Relaxed structures from a DFT study of HCOOH adsorbed on hydroxylated bixbyite Y2O3(111), with 3.1 bridging OH per nm²

They can include metastable forms and reference structures, such as a clean host or a free molecule. Learned potentials proposed many of the starting structures, and made any amorphous part.

A slab (CH14O80Y48), relaxed in r2SCAN+rVV10 with the first 49 atoms held:
143
Lattice="14.9658 0 0 -7.4829 12.9608 0 0 0 28" pbc="T T F"
H -1.825 3.313 5.002
H 5.525 9.718 5.001
H -3.696 12.884 5
H 0.259 6.599 5.153
H -1.896 9.438 5.152
H 1.629 9.884 5.155
O -1.912 3.443 5.949
O 5.454 9.578 5.948
O -3.539 12.895 5.947
O 0.044 6.606 6.089
O -1.782 9.615 6.089
O 1.737 9.692 6.09
O 3.625 6.319 6.573
O -3.821 6.657 6.573
O 0.195 12.936 6.573
O 10.947 0.073 6.771
O 9.253 3.142 6.771
O 2.075 3.438 6.77
O 5.58 3.372 6.772
O 7.615 6.438 6.772
O 9.425 9.44 6.77
Y -1.958 5.545 7.085
Y 3.656 8.487 7.086
Y -1.699 11.879 7.085
Y 3.739 2.058 7.239
Y 7.326 2.067 7.162
Y 11.31 2.204 7.24
Y 9.509 5.306 7.162
Y 5.612 5.577 7.162
Y 7.397 8.688 7.24
Y 1.765 5.472 7.426
Y -0.001 8.637 7.362
Y -3.624 8.691 7.426
Y 1.857 11.748 7.427
Y 0.221 2.395 7.503
Y -5.519 11.567 7.505
Y 5.295 11.95 7.504
O 1.839 0.818 7.775
O 13.335 1.179 7.775
O 7.274 10.954 7.776
O 5.481 0.798 8.087
O 11.531 4.343 8.086
O -0.264 4.528 8.118
O 5.435 7.81 8.087
O 3.69 10.464 8.118
O -3.429 10.92 8.118
O -1.657 7.545 8.301
O 1.773 7.75 8.301
O -0.12 10.617 8.302
O 7.572 2.308 9.311
O 5.7 5.24 9.307
O 9.17 5.387 9.304
O 11.024 1.923 9.478
O 3.636 2.442 9.477
O 7.781 8.579 9.473
O 2.042 5.162 9.644
O -4.04 8.605 9.641
O 1.983 12.154 9.647
O 0.232 2.145 9.733
O -5.726 11.68 9.735
O 5.506 12.081 9.731
Y 2.096 0.946 10.089
Y 13.091 1.34 10.109
Y 7.253 10.661 10.11
Y 5.625 1.344 10.193
Y 10.994 4.187 10.187
Y 5.838 7.419 10.187
Y 0.008 4.323 10.322
Y -3.73 10.773 10.328
Y 3.729 10.799 10.321
Y 7.482 4.315 10.362
Y 9.127 1.214 10.497
Y 3.967 4.446 10.487
Y 1.871 7.311 10.546
Y 9.343 7.288 10.478
Y -2.104 7.669 10.527
Y 0.207 10.946 10.554
O -0.221 6.482 10.917
O 1.962 9.537 10.928
O -1.749 9.877 10.903
O 4.023 0.022 11.014
O 12.935 3.468 11.006
O 5.496 9.457 10.998
O 7.174 0.071 11.222
O 11.315 6.184 11.182
O 3.937 6.708 11.188
O 5.775 3.235 11.384
O 9.28 3.389 11.39
O 7.386 6.326 11.389
O 13.194 0.864 12.346
O 7.634 10.984 12.342
O 1.647 1.09 12.352
O 0.284 4.113 12.528
O 3.804 11.143 12.507
O 9.564 0.833 12.602
O 3.432 4.29 12.59
O 9.472 7.838 12.563
O -4.003 10.679 12.562
O 1.631 7.478 12.869
O -1.836 7.784 12.857
O 0.152 10.677 12.864
Y -1.755 3.153 13.215
Y -0.197 6.23 13.155
Y 2.184 9.704 13.179
Y -1.961 9.919 13.184
Y 5.631 9.851 13.203
Y -3.983 12.936 13.157
Y 7.467 12.946 13.293
Y 3.649 6.445 13.422
Y -3.753 6.565 13.437
Y 9.378 3.072 13.544
Y 5.462 3.333 13.535
Y 7.639 6.572 13.541
Y 0.232 12.928 13.496
Y 11.354 0.131 13.589
Y 1.952 3.1 13.583
Y 9.188 9.702 13.579
O 7.371 2.226 13.872
O -2.062 5.189 13.868
O 9.388 5.266 13.915
O 5.705 5.501 13.915
O 4.013 8.58 13.857
O 3.817 1.945 14.069
O 11.372 2.306 14.099
O 7.283 8.67 14.081
O -2.041 12.177 14.086
O -0.039 2.029 14.561
O 2.189 11.821 14.622
O 5.769 11.892 14.562
O -5.705 11.985 14.556
O 1.871 5.211 14.702
O -4.023 8.597 14.688
C -1.622 11.975 15.404
H -0.276 2.038 15.492
H -3.581 8.852 15.503
O -1.736 10.393 15.548
H 5.833 11.672 15.495
H 1.741 11.799 15.475
H -5.571 12.177 15.488
H 1.782 5.345 15.649
O -0.4 12.337 15.639
H -0.992 10.193 16.124
H -2.387 12.322 16.12

A slab (CH14O80Y48), relaxed in r2SCAN+rVV10 with the first 49 atoms held:
143
Lattice="14.9658 0 0 -7.4829 12.9608 0 0 0 28" pbc="T T F"
H -1.825 3.313 5.002
H 5.525 9.718 5.001
H -3.696 12.884 5
H 0.259 6.599 5.153
H -1.896 9.438 5.152
H 1.629 9.884 5.155
O -1.912 3.443 5.949
O 5.454 9.578 5.948
O -3.539 12.895 5.947
O 0.044 6.606 6.089
O -1.782 9.615 6.089
O 1.737 9.692 6.09
O 3.625 6.319 6.573
O -3.821 6.657 6.573
O 0.195 12.936 6.573
O 10.947 0.073 6.771
O 9.253 3.142 6.771
O 2.075 3.438 6.77
O 5.58 3.372 6.772
O 7.615 6.438 6.772
O 9.425 9.44 6.77
Y -1.958 5.545 7.085
Y 3.656 8.487 7.086
Y -1.699 11.879 7.085
Y 3.739 2.058 7.239
Y 7.326 2.067 7.162
Y 11.31 2.204 7.24
Y 9.509 5.306 7.162
Y 5.612 5.577 7.162
Y 7.397 8.688 7.24
Y 1.765 5.472 7.426
Y -0.001 8.637 7.362
Y -3.624 8.691 7.426
Y 1.857 11.748 7.427
Y 0.221 2.395 7.503
Y -5.519 11.567 7.505
Y 5.295 11.95 7.504
O 1.839 0.818 7.775
O 13.335 1.179 7.775
O 7.274 10.954 7.776
O 5.481 0.798 8.087
O 11.531 4.343 8.086
O -0.264 4.528 8.118
O 5.435 7.81 8.087
O 3.69 10.464 8.118
O -3.429 10.92 8.118
O -1.657 7.545 8.301
O 1.773 7.75 8.301
O -0.12 10.617 8.302
O 7.584 2.295 9.31
O 5.691 5.243 9.301
O 9.177 5.394 9.304
O 11.027 1.931 9.489
O 3.644 2.44 9.478
O 7.78 8.575 9.477
O 2.042 5.159 9.64
O -4.04 8.597 9.64
O 0.226 2.15 9.736
O -5.735 11.68 9.729
O 5.507 12.087 9.743
O 1.994 12.15 9.652
Y 2.103 0.939 10.112
Y 13.09 1.343 10.123
Y 7.252 10.657 10.115
Y 5.621 1.334 10.191
Y 10.992 4.189 10.186
Y 5.831 7.423 10.19
Y 0.013 4.33 10.31
Y 7.468 4.319 10.326
Y -3.745 10.784 10.321
Y 3.738 10.795 10.334
Y 9.14 1.205 10.516
Y 3.966 4.44 10.485
Y 1.876 7.302 10.54
Y 9.34 7.292 10.487
Y -2.108 7.679 10.533
Y 0.225 10.925 10.537
O -0.224 6.487 10.913
O 1.976 9.521 10.915
O -1.757 9.893 10.904
O 4.034 0.011 11.003
O 12.939 3.483 11.014
O 5.487 9.456 11.004
O 7.206 0.06 11.205
O 11.316 6.179 11.194
O 3.936 6.699 11.189
O 5.788 3.231 11.383
O 9.249 3.402 11.38
O 7.384 6.321 11.383
O 1.645 1.09 12.331
O 7.632 10.963 12.333
O 13.145 0.924 12.396
O 0.274 4.132 12.528
O -4.05 10.645 12.524
O 3.773 11.124 12.542
O 3.429 4.276 12.579
O 9.482 7.825 12.584
O 9.557 0.89 12.652
O 0.177 10.631 12.831
O 1.626 7.465 12.86
O -1.845 7.785 12.856
Y -1.984 10.001 13.146
Y -1.631 3.156 13.192
Y -0.204 6.256 13.153
Y 2.176 9.669 13.175
Y 5.632 9.828 13.238
Y -3.874 12.887 13.214
Y 7.475 12.938 13.296
Y 3.638 6.425 13.429
Y -3.75 6.572 13.422
Y 0.078 12.869 13.432
Y 9.205 3.08 13.5
Y 5.41 3.332 13.531
Y 7.625 6.568 13.538
Y 1.956 3.051 13.582
Y 9.173 9.719 13.573
Y 11.331 0.069 13.661
O 7.286 2.176 13.919
O -2.068 5.176 13.929
O 9.368 5.258 13.936
O 5.696 5.493 13.918
O 4.003 8.554 13.872
O -1.951 12.13 13.871
O 3.804 1.951 14.088
O 7.29 8.648 14.085
O 11.261 2.488 14.184
O 0.061 1.981 14.514
O 5.816 11.778 14.497
O -5.684 11.966 14.54
O 1.98 11.825 14.646
O 1.874 5.206 14.688
O -3.903 8.704 14.69
H -0.425 2.109 15.341
H 5.718 11.987 15.431
C 11.633 2.22 15.544
H -5.621 12.187 15.474
H 12.61 3.965 15.574
H 1.783 5.313 15.639
H -3.755 8.724 15.639
H 2.021 11.812 15.606
O 11.91 0.94 15.694
O 12.823 3.033 15.791
H 10.841 2.609 16.217

A slab (CH14O80Y48), relaxed in r2SCAN+rVV10 with the first 49 atoms held:
143
Lattice="14.9658 0 0 -7.4829 12.9608 0 0 0 28" pbc="T T F"
H -1.825 3.313 5.002
H 5.525 9.718 5.001
H -3.696 12.884 5
H 0.259 6.599 5.153
H -1.896 9.438 5.152
H 1.629 9.884 5.155
O -1.912 3.443 5.949
O 5.454 9.578 5.948
O -3.539 12.895 5.947
O 0.044 6.606 6.089
O -1.782 9.615 6.089
O 1.737 9.692 6.09
O 3.625 6.319 6.573
O -3.821 6.657 6.573
O 0.195 12.936 6.573
O 10.947 0.073 6.771
O 9.253 3.142 6.771
O 2.075 3.438 6.77
O 5.58 3.372 6.772
O 7.615 6.438 6.772
O 9.425 9.44 6.77
Y -1.958 5.545 7.085
Y 3.656 8.487 7.086
Y -1.699 11.879 7.085
Y 3.739 2.058 7.239
Y 7.326 2.067 7.162
Y 11.31 2.204 7.24
Y 9.509 5.306 7.162
Y 5.612 5.577 7.162
Y 7.397 8.688 7.24
Y 1.765 5.472 7.426
Y -0.001 8.637 7.362
Y -3.624 8.691 7.426
Y 1.857 11.748 7.427
Y 0.221 2.395 7.503
Y -5.519 11.567 7.505
Y 5.295 11.95 7.504
O 1.839 0.818 7.775
O 13.335 1.179 7.775
O 7.274 10.954 7.776
O 5.481 0.798 8.087
O 11.531 4.343 8.086
O -0.264 4.528 8.118
O 5.435 7.81 8.087
O 3.69 10.464 8.118
O -3.429 10.92 8.118
O -1.657 7.545 8.301
O 1.773 7.75 8.301
O -0.12 10.617 8.302
O 7.566 2.323 9.307
O 5.695 5.246 9.312
O 9.169 5.399 9.309
O 11.021 1.926 9.473
O 3.641 2.449 9.479
O 7.78 8.581 9.475
O 2.05 5.159 9.646
O -4.036 8.605 9.646
O 1.992 12.151 9.644
O 0.228 2.145 9.73
O -5.732 11.683 9.729
O 5.498 12.076 9.733
Y 2.104 0.948 10.104
Y 13.09 1.341 10.108
Y 7.262 10.67 10.077
Y 5.615 1.346 10.189
Y 10.989 4.189 10.186
Y 5.828 7.415 10.195
Y 0.003 4.326 10.319
Y -3.734 10.787 10.324
Y 3.711 10.797 10.334
Y 7.48 4.32 10.364
Y 9.125 1.219 10.483
Y 3.971 4.448 10.498
Y 9.346 7.297 10.49
Y -2.093 7.679 10.546
Y 0.222 10.937 10.533
Y 1.887 7.302 10.553
O -0.212 6.486 10.926
O 1.956 9.524 10.918
O -1.752 9.901 10.916
O 4.026 0.02 11.004
O 12.922 3.465 10.999
O 5.502 9.472 10.994
O 7.185 0.068 11.182
O 11.315 6.19 11.19
O 3.95 6.698 11.232
O 5.78 3.234 11.4
O 9.27 3.394 11.391
O 7.383 6.336 11.397
O 13.179 0.85 12.344
O 1.645 1.101 12.338
O 7.636 10.997 12.333
O 0.26 4.089 12.504
O -4.042 10.653 12.533
O 9.537 0.828 12.573
O 3.424 4.273 12.605
O 9.475 7.84 12.591
O 3.778 11.087 12.568
O 0.188 10.659 12.838
O 1.681 7.456 12.853
O -1.832 7.798 12.865
Y 5.742 9.968 13.125
Y -1.77 3.15 13.203
Y -0.188 6.214 13.176
Y 2.096 9.677 13.229
Y -1.964 10.007 13.158
Y -3.859 12.898 13.212
Y 0.009 0.023 13.284
Y -3.737 6.573 13.423
Y 0.084 12.916 13.428
Y 9.353 3.057 13.543
Y 3.557 6.314 13.491
Y 7.619 6.578 13.546
Y 11.298 0.142 13.584
Y 1.922 3.052 13.572
Y 5.451 3.319 13.555
Y 9.209 9.72 13.586
O 7.348 2.197 13.918
O -2.071 5.185 13.857
O 9.37 5.27 13.918
O 5.681 5.493 13.942
O 4.176 8.569 13.906
O -1.947 12.146 13.87
O 3.805 1.96 14.092
O 11.348 2.309 14.088
O 7.274 8.703 14.082
O -0.061 2.015 14.557
O 1.661 5.119 14.622
O 5.769 11.915 14.555
O -5.696 11.986 14.557
O -3.913 8.714 14.708
O 1.993 12.055 14.679
H 4.186 8.402 14.858
H -0.281 2.064 15.49
H 1.812 5.454 15.511
O 1.695 9.049 15.483
H 1.883 11.649 15.543
H 5.895 11.697 15.482
H -5.569 12.186 15.488
H -3.738 8.725 15.653
O 2.917 7.19 15.857
C 2.106 8.089 16.188
H 1.705 8.039 17.22

A slab (CH14O80Y48), relaxed in r2SCAN+rVV10 with the first 49 atoms held:
143
Lattice="14.9658 0 0 -7.4829 12.9608 0 0 0 28" pbc="T T F"
H -1.825 3.313 5.002
H 5.525 9.718 5.001
H -3.696 12.884 5
H 0.259 6.599 5.153
H -1.896 9.438 5.152
H 1.629 9.884 5.155
O -1.912 3.443 5.949
O 5.454 9.578 5.948
O -3.539 12.895 5.947
O 0.044 6.606 6.089
O -1.782 9.615 6.089
O 1.737 9.692 6.09
O 3.625 6.319 6.573
O -3.821 6.657 6.573
O 0.195 12.936 6.573
O 10.947 0.073 6.771
O 9.253 3.142 6.771
O 2.075 3.438 6.77
O 5.58 3.372 6.772
O 7.615 6.438 6.772
O 9.425 9.44 6.77
Y -1.958 5.545 7.085
Y 3.656 8.487 7.086
Y -1.699 11.879 7.085
Y 3.739 2.058 7.239
Y 7.326 2.067 7.162
Y 11.31 2.204 7.24
Y 9.509 5.306 7.162
Y 5.612 5.577 7.162
Y 7.397 8.688 7.24
Y 1.765 5.472 7.426
Y -0.001 8.637 7.362
Y -3.624 8.691 7.426
Y 1.857 11.748 7.427
Y 0.221 2.395 7.503
Y -5.519 11.567 7.505
Y 5.295 11.95 7.504
O 1.839 0.818 7.775
O 13.335 1.179 7.775
O 7.274 10.954 7.776
O 5.481 0.798 8.087
O 11.531 4.343 8.086
O -0.264 4.528 8.118
O 5.435 7.81 8.087
O 3.69 10.464 8.118
O -3.429 10.92 8.118
O -1.657 7.545 8.301
O 1.773 7.75 8.301
O -0.12 10.617 8.302
O 7.571 2.316 9.301
O 5.718 5.233 9.299
O 9.174 5.394 9.303
O 11.033 1.931 9.471
O 3.643 2.432 9.472
O 7.779 8.59 9.476
O 2.05 5.136 9.636
O -4.038 8.618 9.645
O 1.986 12.148 9.647
O 0.232 2.15 9.74
O -5.727 11.681 9.743
O 5.488 12.079 9.744
Y 2.092 0.948 10.089
Y 13.094 1.345 10.113
Y 7.244 10.666 10.119
Y 5.623 1.346 10.182
Y 11 4.199 10.188
Y 5.845 7.42 10.185
Y 0.005 4.34 10.345
Y -3.724 10.773 10.341
Y 7.49 4.322 10.358
Y 3.707 10.791 10.358
Y 9.141 1.228 10.452
Y 3.985 4.434 10.475
Y 1.897 7.265 10.512
Y 9.345 7.297 10.475
Y -2.101 7.679 10.531
Y 0.22 10.937 10.545
O -0.227 6.498 10.92
O 1.934 9.499 10.929
O -1.737 9.898 10.918
O 4.026 0.026 11.02
O 12.939 3.476 11.014
O 5.476 9.461 11.018
O 7.186 0.085 11.201
O 11.306 6.189 11.177
O 3.983 6.666 11.158
O 5.798 3.221 11.387
O 9.281 3.393 11.384
O 7.394 6.33 11.386
O 13.179 0.866 12.348
O 7.621 10.992 12.35
O 1.644 1.091 12.356
O 9.57 0.845 12.544
O 0.288 4.158 12.56
O 3.458 4.245 12.575
O 9.466 7.855 12.56
O -3.978 10.695 12.599
O 3.699 11.103 12.589
O 1.733 7.344 12.732
O -1.878 7.809 12.821
O 0.186 10.738 12.861
Y -1.746 3.198 13.222
Y -0.188 6.332 13.205
Y 2.081 9.504 13.192
Y 5.58 9.846 13.224
Y -1.919 9.937 13.218
Y -3.996 12.941 13.153
Y 7.45 12.955 13.294
Y 7.713 0.005 13.391
Y 3.683 6.394 13.404
Y -3.753 6.582 13.429
Y 9.377 3.078 13.539
Y 5.459 3.312 13.533
Y 7.644 6.579 13.536
Y 11.329 0.153 13.582
Y 1.951 3.115 13.595
Y 9.173 9.711 13.584
O 7.369 2.187 13.921
O -2.052 5.229 13.881
O 9.388 5.267 13.908
O 5.74 5.463 13.91
O 3.995 8.534 13.87
O 3.815 1.931 14.102
O 11.365 2.337 14.078
O 7.265 8.678 14.081
O -1.957 12.254 14.096
O -0.047 2.036 14.563
O 5.735 11.904 14.57
O -5.719 11.995 14.564
O 1.993 5.184 14.724
O -4.059 8.593 14.716
O 2.003 12.286 14.812
O 0.452 8.397 14.882
H -2.015 12.409 15.045
H -0.281 2.052 15.495
H -3.603 8.749 15.546
O -1.323 9.607 15.517
H 5.836 11.693 15.502
H -5.608 12.201 15.496
H 1.871 5.407 15.65
C -0.29 8.944 15.748
H 1.917 12.109 15.751
H 0.003 8.822 16.808
